Relaxed point defects in Bi3Al5O12 (Ia-3d)

Each is one defect in a periodic cell, named by the atoms that it adds and removes. Nearby atoms may have rearranged, and its site needn't be the most stable one. Unless it was free, the lattice is the bulk crystal's, which may come from another functional.

Bi in place of one O atom (Al20Bi13O47, charge +2, atomic moments summing to 0.9 μB), loosely relaxed in r2SCAN:
80
Lattice="6.1343 6.1343 -6.1343 6.1343 6.1343 6.1343 6.1343 -6.1343 -6.1343" pbc="T T T"
Bi 10.9 0.482 -10.343
O 9.599 -1.373 -9.478
O 13.56 2.511 -8.737
O 9.79 0.895 -8.396
Al 10.318 -0.805 -7.898
Al 12.235 3.032 -7.677
O 8.685 3.501 -7.466
O 9.736 -2.478 -7.309
O 7.873 -0.432 -6.7
O 6.673 -4.389 -6.565
O 12.871 4.338 -6.615
O 11.713 1.781 -6.55
Bi 15.204 4.61 -6.296
Al 9.275 4.6 -6.203
Bi 9.169 1.592 -6.147
Al 9.006 -1.555 -5.952
O 10.404 -0.447 -5.913
O 6.682 1.855 -5.738
O 8.032 5.754 -5.692
O 14.045 6.555 -5.641
O 14.758 2.68 -4.896
O 9.796 3.498 -4.917
O 8.575 -2.688 -4.748
Bi 12.281 3.052 -4.613
Al 6.142 3.15 -4.622
Bi 6.203 -2.975 -4.546
O 6.59 -0.481 -4.354
O 12.682 0.648 -4.387
O 11.878 5.559 -4.353
O 8.811 1.276 -3.67
O 9.63 7.379 -3.701
O 4.888 2.513 -3.502
O 7.435 3.649 -3.509
O 13.572 8.639 -3.45
Al 7.691 0.035 -3.075
Bi 4.646 0.151 -3.144
Al 15.284 3.02 -3.088
Al 9.234 3.102 -3.128
Al 10.736 6.114 -3.103
Bi 13.785 6.118 -3.12
Bi 7.581 6.151 -3.062
Bi 10.734 0.082 -3.043
Al 9.222 9.161 -3.043
O 4.842 -2.547 -2.677
O 11.006 2.457 -2.683
O 13.496 3.603 -2.645
O 8.779 -1.254 -2.471
O 2.674 1.295 -2.529
O 9.668 4.839 -2.529
O 6.592 0.596 -1.81
O 11.844 6.741 -1.838
O 5.925 5.406 -1.693
Bi 12.221 9.129 -1.576
Bi 6.351 2.973 -1.517
Al 12.243 3.044 -1.522
O 8.638 2.637 -1.331
O 9.791 8.782 -1.275
O 10.49 0.456 -0.781
O 4.386 -0.387 -0.575
O 7.975 6.586 -0.573
O 11.676 4.347 -0.445
Bi 9.268 4.629 -0.078
Al 6.144 -0.008 -0.019
Al 9.188 1.535 -0.049
Al 6.247 6.138 0.025
Al 12.262 6.165 -0.025
Al 9.217 7.69 0.006
Bi 3.222 1.505 0.098
O 5.592 1.787 0.445
O 11.819 10.62 0.39
O 6.767 4.336 0.487
O 10.493 6.585 0.564
O 9.641 2.726 1.23
Al 6.159 3.074 1.546
O 8.846 4.983 2.394
O 4.851 3.589 2.627
Al 7.719 6.207 2.932
Al 9.151 3.292 2.999
O 6.62 5.525 4.118
Al 6.413 6.057 5.772

Bi in place of one O atom (Al20Bi13O47, charge +4, atomic moments summing to 0.8 μB), loosely relaxed in r2SCAN:
80
Lattice="6.1343 6.1343 -6.1343 6.1343 6.1343 6.1343 6.1343 -6.1343 -6.1343" pbc="T T T"
Bi 10.8 0.47 -10.323
O 9.704 -1.321 -9.524
O 13.557 2.5 -8.764
O 9.741 0.964 -8.415
Al 10.299 -0.748 -7.869
Al 12.243 3.017 -7.687
O 9.722 -2.447 -7.365
O 8.666 3.495 -7.433
O 7.879 -0.403 -6.71
O 6.703 -4.373 -6.556
O 12.858 4.332 -6.616
O 11.751 1.769 -6.549
Bi 15.146 4.563 -6.34
Al 9.271 4.612 -6.191
Bi 9.118 1.616 -6.083
Al 9.013 -1.542 -5.983
O 10.415 -0.444 -5.931
O 6.672 1.853 -5.72
O 8.036 5.78 -5.681
O 5.674 4.582 -5.613
O 14.048 6.544 -5.643
O 14.764 2.662 -4.908
O 9.794 3.522 -4.889
O 8.555 -2.653 -4.769
Bi 6.279 -2.837 -4.574
Bi 12.277 3.031 -4.627
Al 6.136 3.158 -4.608
O 6.612 -0.585 -4.36
O 12.693 0.601 -4.396
O 11.853 5.562 -4.354
O 8.804 1.271 -3.673
O 9.61 7.387 -3.692
O 4.882 2.495 -3.501
O 7.439 3.653 -3.504
O 13.548 8.635 -3.435
Al 7.692 0.025 -3.075
Bi 4.62 0.126 -3.099
Al 9.221 3.103 -3.112
Al 10.73 6.139 -3.108
Bi 13.729 6.094 -3.103
Al 9.222 9.172 -3.058
Bi 10.759 0.089 -3.029
Bi 7.689 6.14 -3.031
O 4.854 -2.564 -2.684
O 11.001 2.492 -2.666
O 13.532 3.625 -2.667
O 8.786 -1.255 -2.476
O 2.678 1.273 -2.539
O 9.592 4.911 -2.501
O 6.589 0.6 -1.825
O 5.899 5.443 -1.764
O 11.85 6.751 -1.849
Bi 12.232 9.159 -1.595
Bi 6.321 2.982 -1.542
Al 12.276 3.047 -1.535
O 8.616 2.666 -1.33
O 9.787 8.773 -1.294
O 10.503 0.469 -0.698
O 4.378 -0.381 -0.606
O 8.022 6.523 -0.624
O 11.726 4.348 -0.436
Al 9.145 1.526 -0.117
Al 6.137 0.003 -0.024
Bi 9.247 4.631 0.006
Al 6.239 6.135 -0.004
Al 12.257 6.179 -0.035
Al 9.241 7.678 -0.008
Bi 3.197 1.507 0.052
O 5.588 1.791 0.434
O 6.782 4.335 0.452
O 10.491 6.553 0.558
O 9.731 2.485 1.308
Al 6.156 3.078 1.527
O 8.843 4.901 2.405
O 4.858 3.608 2.622
Al 7.723 6.16 2.935
Al 9.18 9.159 3.025
Al 9.177 3.194 3.062
O 6.614 5.517 4.146
Al 6.403 6.084 5.792

Bi in place of one O atom (Al20Bi13O47, charge -2, atomic moments summing to 0.8 μB), relaxed in r2SCAN:
80
Lattice="6.1343 6.1343 -6.1343 6.1343 6.1343 6.1343 6.1343 -6.1343 -6.1343" pbc="T T T"
Bi 11.229 0.784 -10.376
O 13.651 2.612 -8.735
Al 10.402 -0.761 -8.462
O 9.448 0.702 -8.124
Al 12.24 3.084 -7.76
O 9.779 -2.246 -7.533
O 8.724 3.448 -7.487
O 11.706 1.818 -6.633
O 12.815 4.346 -6.609
O 7.824 -0.489 -6.439
Al 9.278 4.572 -6.236
Bi 15.339 4.622 -6.155
Al 9.224 -1.452 -6.053
Al 6.091 0.002 -6.078
Bi 9.105 1.498 -6.117
O 7.976 5.661 -5.802
O 6.642 1.81 -5.679
O 10.496 -0.322 -5.609
O 14.069 6.528 -5.592
O 14.712 2.633 -4.934
O 9.786 3.538 -4.903
O 9.008 -2.561 -4.777
Bi 6.516 -3.015 -4.701
Bi 12.219 3.071 -4.704
Al 6.101 3.117 -4.602
O 12.691 0.681 -4.377
O 11.81 5.557 -4.377
O 6.476 -0.435 -4.243
O 15.572 4.727 -3.723
O 9.69 7.41 -3.655
O 8.745 1.286 -3.593
O 4.838 2.582 -3.481
O 7.4 3.652 -3.522
O 13.6 8.609 -3.443
Al 15.222 3.02 -3.151
Bi 13.77 6.137 -3.159
Bi 10.675 0.062 -3.095
Al 9.188 3.107 -3.136
Al 10.728 6.103 -3.08
Al 7.659 0.02 -3.027
Bi 4.608 0.05 -3.02
Bi 7.55 6.198 -3.026
Al 9.314 9.211 -3.021
O 4.829 -2.427 -2.707
O 10.942 2.486 -2.739
O 13.454 3.682 -2.696
O 8.799 -1.241 -2.499
O 2.618 1.338 -2.547
O 9.695 4.81 -2.515
O 6.579 0.586 -1.751
O 11.847 6.671 -1.799
Al 12.178 3.097 -1.626
O 5.883 5.351 -1.618
Bi 6.267 2.991 -1.458
Bi 12.27 9.115 -1.53
O 8.591 2.668 -1.314
O 9.849 8.762 -1.26
O 10.345 0.442 -0.876
O 12.819 1.738 -0.74
O 4.368 -0.4 -0.581
O 7.92 6.614 -0.558
O 11.595 4.326 -0.473
Bi 9.256 4.63 -0.101
Al 6.113 0.002 0.001
Al 9.172 1.545 -0.039
Al 6.187 6.15 0.048
Al 9.203 7.674 -0.017
Bi 2.944 1.528 0.163
O 11.708 10.456 0.302
O 5.666 1.803 0.479
O 6.738 4.342 0.526
O 10.457 6.572 0.572
O 9.478 2.799 1.191
Al 6.19 3.066 1.588
O 8.781 5.008 2.463
O 4.966 3.603 2.747
Al 9.157 3.31 2.964
Al 7.652 6.238 2.999
O 6.558 5.489 4.165
Al 6.263 6.084 5.834

Bi in place of one O atom (Al20Bi13O47, charge -4, atomic moments summing to 0.8 μB), loosely relaxed in r2SCAN:
80
Lattice="6.1343 6.1343 -6.1343 6.1343 6.1343 6.1343 6.1343 -6.1343 -6.1343" pbc="T T T"
Bi 11.174 0.813 -10.367
O 13.682 2.648 -8.725
Al 10.401 -0.743 -8.444
O 9.393 0.68 -8.084
Al 12.246 3.087 -7.78
O 9.798 -2.235 -7.545
O 8.701 3.392 -7.51
O 11.726 1.821 -6.648
O 12.824 4.344 -6.61
O 7.86 -0.517 -6.346
Al 9.252 4.558 -6.281
Bi 9.086 1.475 -6.079
Bi 15.321 4.618 -6.133
Al 9.258 -1.507 -6.032
Al 6.113 -0.025 -6.047
O 7.847 5.51 -5.939
O 6.655 1.797 -5.655
O 10.509 -0.318 -5.627
O 14.046 6.561 -5.61
O 14.698 2.64 -4.914
O 9.767 3.55 -4.925
Bi 6.584 -3.059 -4.769
O 9.145 -2.522 -4.678
Bi 12.207 3.067 -4.722
Al 6.088 3.109 -4.599
O 12.678 0.683 -4.387
O 11.795 5.568 -4.376
O 6.465 -0.457 -4.219
O 15.576 4.722 -3.704
O 8.728 1.279 -3.599
O 4.829 2.587 -3.476
O 7.395 3.616 -3.538
O 13.582 8.595 -3.455
Bi 7.67 6.359 -3.367
O 9.933 7.559 -3.362
Al 9.172 3.125 -3.154
Bi 13.78 6.153 -3.213
Bi 10.683 0.048 -3.13
Al 15.223 3.012 -3.122
Bi 4.576 0.007 -2.957
Al 7.647 0.018 -3.017
Al 10.786 6.112 -3.01
Al 9.37 9.253 -2.941
O 10.921 2.509 -2.778
O 4.794 -2.447 -2.679
O 13.449 3.67 -2.69
O 2.61 1.32 -2.593
O 8.804 -1.214 -2.454
O 9.708 4.825 -2.512
O 6.563 0.582 -1.752
O 11.968 6.612 -1.754
Al 12.161 3.071 -1.643
O 5.872 5.341 -1.626
Bi 6.248 3.059 -1.477
Bi 12.319 9.125 -1.522
O 8.604 2.679 -1.339
O 9.865 8.852 -1.163
O 10.321 0.419 -0.888
O 12.695 1.642 -0.828
O 4.393 -0.488 -0.65
O 11.605 4.306 -0.489
O 7.95 6.616 -0.531
Al 9.163 1.558 -0.058
Bi 9.253 4.665 -0.15
Al 6.083 0.025 -0.005
Al 6.214 6.16 -0.003
Al 9.209 7.687 0.004
Bi 2.832 1.529 0.312
O 11.637 10.429 0.306
O 5.678 1.825 0.469
O 6.737 4.351 0.522
O 10.474 6.573 0.536
O 9.436 2.817 1.169
Al 6.17 3.079 1.587
O 8.754 4.995 2.483
O 5.033 3.713 2.801
Al 9.153 3.299 2.944
Al 7.627 6.232 3.001
O 6.507 5.445 4.121
Al 6.174 6.044 5.796

Bi in place of one Al atom (Al19Bi13O48, charge +2), loosely relaxed in r2SCAN:
80
Lattice="6.1343 6.1343 -6.1343 6.1343 6.1343 6.1343 6.1343 -6.1343 -6.1343" pbc="T T T"
O 11.818 0.647 -10.344
Al 10.706 -0.024 -9.116
O 13.545 2.509 -8.771
O 9.599 1.26 -8.604
Al 12.254 3.047 -7.666
O 8.661 3.488 -7.407
O 7.922 -0.434 -6.727
O 6.784 -4.207 -6.586
O 11.679 1.784 -6.571
O 12.86 4.326 -6.577
Al 9.183 -1.531 -6.151
Bi 9.18 1.552 -6.185
Bi 15.168 4.54 -6.195
Al 9.29 4.57 -6.159
Al 6.135 -0.001 -6.136
O 6.724 1.759 -5.717
O 10.462 -0.441 -5.545
O 8.065 5.684 -5.489
O 14.031 6.55 -5.547
O 8.644 -2.637 -4.86
O 14.771 2.657 -4.881
O 9.804 3.465 -4.874
Al 6.159 2.979 -4.572
Bi 12.222 3.044 -4.588
Bi 6.196 -2.9 -4.543
O 12.688 0.589 -4.376
O 11.835 5.543 -4.351
O 6.577 -0.592 -4.329
O 8.794 1.252 -3.635
O 15.757 4.864 -3.609
O 9.633 7.408 -3.626
O 4.875 2.466 -3.466
O 7.406 3.607 -3.49
O 13.523 8.635 -3.477
Bi 10.68 -0.062 -3.236
Al 3.069 -3.068 -3.069
Al 3.069 3.066 -3.069
Al 9.202 3.067 -3.068
Al 10.739 6.118 -3.088
Bi 13.82 6.086 -3.091
Bi 4.587 0.046 -3.046
Al 7.666 0.015 -3.049
Bi 7.724 6.196 -2.903
O 4.882 -2.502 -2.66
O 13.53 3.666 -2.671
O 11 2.526 -2.647
O 8.773 -1.275 -2.511
O 2.649 1.269 -2.527
O 9.611 4.88 -2.502
O 6.57 0.59 -1.786
O 5.717 5.544 -1.761
O 11.829 6.724 -1.808
Bi 6.184 3.089 -1.553
Al 12.246 3.154 -1.565
Bi 12.211 9.033 -1.593
O 8.602 2.668 -1.263
O 3.634 3.475 -1.256
O 9.761 8.769 -1.278
O 4.375 -0.418 -0.591
O 10.341 0.449 -0.647
O 7.944 6.573 -0.592
O 11.681 4.374 -0.419
Bi 0.003 0 0
Al 6.135 0 -0.001
Al 9.115 1.563 0.023
Bi 9.226 4.581 0.048
Al 6.135 6.134 -0.001
Al 9.222 7.664 0.013
Bi 3.236 1.59 0.059
O 5.545 1.807 0.439
O 6.726 4.349 0.434
O 11.622 10.34 0.45
O 10.483 6.567 0.589
O 9.743 2.646 1.269
Al 6.15 3.086 1.529
O 8.806 4.873 2.467
O 4.859 3.623 2.634
Al 7.699 6.157 2.979
Al 3.068 3.066 3.066
O 6.586 5.486 4.207

Bi in place of one Al atom (Al19Bi13O48, charge +1, atomic moments summing to 0.9 μB), relaxed in r2SCAN:
80
Lattice="6.1343 6.1343 -6.1343 6.1343 6.1343 6.1343 6.1343 -6.1343 -6.1343" pbc="T T T"
O 11.816 0.723 -10.252
Al 10.704 -0.002 -9.086
O 13.547 2.519 -8.778
O 9.574 1.265 -8.579
Al 12.257 3.048 -7.671
O 8.67 3.501 -7.393
O 7.917 -0.448 -6.723
O 6.862 -4.116 -6.589
O 11.682 1.78 -6.584
O 12.855 4.322 -6.576
Bi 9.17 1.546 -6.173
Bi 15.201 4.556 -6.191
Al 9.184 -1.536 -6.148
Al 6.135 -0.001 -6.135
Al 9.32 4.569 -6.137
O 6.745 1.742 -5.711
O 10.458 -0.441 -5.55
O 14.013 6.557 -5.526
O 8.155 5.682 -5.412
O 8.654 -2.643 -4.857
O 14.782 2.657 -4.875
O 9.827 3.439 -4.869
Bi 6.191 -2.933 -4.557
Al 6.136 2.95 -4.571
Bi 12.232 3.033 -4.591
O 12.695 0.609 -4.393
O 11.822 5.546 -4.355
O 6.576 -0.587 -4.325
O 8.793 1.259 -3.624
O 15.771 4.877 -3.6
O 9.626 7.41 -3.616
O 7.392 3.598 -3.504
O 13.529 8.646 -3.478
O 4.87 2.442 -3.441
Bi 10.692 -0.057 -3.204
Al 3.068 -3.068 -3.068
Al 3.068 3.067 -3.068
Al 9.203 3.066 -3.068
Al 10.734 6.121 -3.087
Bi 13.815 6.098 -3.103
Bi 4.59 0.036 -3.034
Al 7.671 0.012 -3.05
Bi 7.713 6.19 -2.933
O 4.876 -2.513 -2.659
O 13.535 3.691 -2.697
O 11.013 2.535 -2.633
O 8.779 -1.278 -2.521
O 2.635 1.256 -2.537
O 9.612 4.874 -2.513
O 6.583 0.587 -1.781
O 11.829 6.719 -1.812
O 5.71 5.523 -1.744
Al 12.269 3.183 -1.566
Bi 12.214 9.065 -1.58
Bi 6.173 3.1 -1.546
O 8.578 2.693 -1.268
O 3.623 3.476 -1.262
O 9.751 8.776 -1.28
O 10.25 0.451 -0.725
O 4.392 -0.424 -0.611
O 7.947 6.574 -0.587
O 11.66 4.391 -0.426
Bi 0.001 -0.001 -0.002
Al 6.135 -0.001 -0.001
Al 9.086 1.563 0
Bi 9.235 4.586 0.036
Al 6.135 6.134 -0.001
Al 9.221 7.669 0.011
Bi 3.204 1.577 0.054
O 5.55 1.811 0.439
O 6.723 4.353 0.447
O 11.544 10.248 0.451
O 10.488 6.581 0.586
O 9.735 2.632 1.256
Al 6.148 3.085 1.534
O 8.832 4.868 2.442
O 4.858 3.614 2.641
Al 7.701 6.135 2.949
Al 3.068 3.066 3.066
O 6.589 5.409 4.115
